Relaxed point defects in Nb5Ge3Ni (P63/mcm)

Each is one defect in a periodic cell, named by the atoms that it adds and removes. Nearby atoms may have rearranged, and its site needn't be the most stable one. Unless it was free, the lattice is the bulk crystal's, which may come from another functional.

One interstitial O atom (Ge18Nb30Ni6O, net moment 1.8 μB), relaxed in r2SCAN with the lattice free:
55
Lattice="3.9482 -6.8385 -5.3841 -7.8964 0 -5.3841 3.9482 6.8385 -5.3841" pbc="T T T"
Ni -0.008 -0.007 -15.701
Ni -0.008 -0.007 -13.351
Nb -2.905 -5.025 -12.113
Ge -1.528 -2.64 -12.089
Nb 1.059 -1.855 -12.108
Nb -2.142 -0.007 -12.108
Ge 3.033 -0.007 -12.089
Nb 5.786 -0.007 -12.113
Nb 1.059 1.841 -12.108
Ge -1.528 2.626 -12.089
Nb -2.905 5.011 -12.113
Ni -0.008 -0.007 -10.775
Nb 3.945 2.269 -10.77
Nb -0.013 4.554 -10.77
Ge -2.442 -4.223 -9.435
Ge 1.5 -2.619 -9.434
Nb -1.073 -1.852 -9.424
Ge -3.024 -0.007 -9.434
Nb 2.123 -0.007 -9.424
Ge 4.86 -0.007 -9.435
Nb -1.073 1.839 -9.424
Ge 1.5 2.605 -9.434
Ge -2.442 4.209 -9.435
Nb -0.009 -4.575 -8.081
Nb -3.963 -2.292 -8.081
Nb 3.949 -2.29 -8.081
Ni -0.008 -0.007 -8.075
Nb -3.963 2.278 -8.081
Nb 3.949 2.276 -8.081
Nb -0.009 4.561 -8.081
Ge -1.536 -2.653 -6.759
Nb 1.061 -1.858 -6.759
Nb -2.145 -0.007 -6.759
Ge 3.048 -0.007 -6.759
Nb 1.061 1.844 -6.759
Ge -1.536 2.639 -6.759
Ge 2.408 -4.191 -6.729
Ge -4.839 -0.007 -6.729
Ge 2.408 4.177 -6.729
Ni -0.008 -0.007 -5.507
Nb 3.941 -2.292 -5.386
Nb -3.961 2.271 -5.386
Nb 3.941 2.278 -5.386
Nb -0.004 4.556 -5.386
Nb -1.111 -1.917 -4.119
Nb 2.197 -0.007 -4.119
Nb -1.111 1.903 -4.119
Nb 2.837 -4.934 -3.961
Ge 1.49 -2.602 -4.03
Nb -5.697 -0.007 -3.961
Ge -3.004 -0.007 -4.03
Ge 1.49 2.588 -4.03
Nb 2.837 4.92 -3.961
Ni -0.008 -0.007 -3.151
O -0.008 -0.007 -1.35
